Relaxed point defects in HgCd4Te5 (R3m)

Each is one defect in a periodic cell, named by the atoms that it adds and removes. Nearby atoms may have rearranged, and its site needn't be the most stable one. Unless it was free, the lattice is the bulk crystal's, which may come from another functional.

One interstitial Al atom (AlCd32Hg8Te40), relaxed in r2SCAN+rVV10 with the lattice free:
81
Lattice="4.6184 8.0064 -0.0021 4.6553 -8.0278 0.2154 -0.9183 21.8901 -37.9149" pbc="T T T"
Te 1.332 17.829 -34.979
Te 3.636 21.823 -34.98
Te 3.663 13.807 -34.892
Te 5.982 17.805 -34.915
Cd 1.292 20.514 -34.094
Cd 3.608 24.514 -34.115
Cd 3.641 16.499 -34.037
Cd 5.941 20.486 -34.037
Te 1.216 20.558 -31.258
Te 3.544 24.551 -31.281
Te 3.581 16.544 -31.205
Te 5.87 20.515 -31.205
Cd 1.243 15.204 -30.374
Cd 3.522 19.224 -30.306
Cd 3.532 11.199 -30.163
Cd 5.854 15.222 -30.164
Te 1.219 15.219 -27.547
Te 3.431 19.275 -27.477
Te 3.444 11.215 -27.327
Te 5.796 15.289 -27.328
Cd 1.107 17.884 -26.658
Cd 3.476 21.984 -26.664
Cd 3.486 13.907 -26.475
Cd 5.69 17.97 -26.393
Te 5.646 9.868 -23.621
Te 3.409 13.952 -23.626
Te 8.066 14.045 -23.626
Te 5.542 18.051 -23.547
Cd 5.731 12.609 -22.853
Cd 3.251 8.695 -22.672
Cd 1.023 12.754 -22.683
Cd 3.242 16.615 -22.681
Te 6.931 11.918 -20.412
Te 2.985 8.82 -19.842
Te 1.194 12.854 -19.768
Te 3.176 16.436 -19.769
Hg 3.431 6.216 -18.961
Hg 5.418 9.862 -19
Hg 0.639 10.182 -18.819
Hg 5.058 13.079 -18.783
Al 2.936 14.233 -18.416
Te 2.672 6.32 -16.12
Te 5.009 10.398 -16.136
Te 0.41 10.333 -15.986
Te 7.184 6.423 -15.637
Cd 2.763 8.981 -15.122
Cd 4.945 13.056 -15.112
Cd 4.811 4.966 -14.899
Cd 7.244 9.212 -14.911
Te 2.635 9.054 -12.296
Te 4.915 13.074 -12.284
Te 4.912 5.056 -12.095
Te 7.229 9.08 -12.104
Cd 4.936 -0.266 -11.176
Cd 7.234 3.711 -11.172
Cd 2.565 3.755 -11.197
Cd 4.894 7.748 -11.211
Te 4.852 -0.227 -8.351
Te 2.506 3.792 -8.39
Te 4.828 7.787 -8.4
Te 7.157 3.767 -8.348
Cd 2.475 6.485 -7.519
Cd 4.779 10.476 -7.517
Cd 4.817 2.455 -7.439
Cd 7.138 6.452 -7.446
Te 0.102 2.509 -4.699
Te 2.414 6.517 -4.702
Te 2.443 -1.509 -4.625
Te 4.748 2.496 -4.619
Cd 2.406 1.177 -3.733
Cd 4.718 5.185 -3.735
Cd 4.728 -2.83 -3.601
Cd 7.033 1.175 -3.595
Te 2.337 1.214 -0.914
Te 4.652 5.227 -0.916
Te 4.659 -2.79 -0.786
Te 6.966 1.215 -0.779
Hg 2.309 3.905 -0.056
Hg 4.611 7.912 -0.032
Hg 4.624 -0.104 0.1
Hg 6.936 3.904 0.098
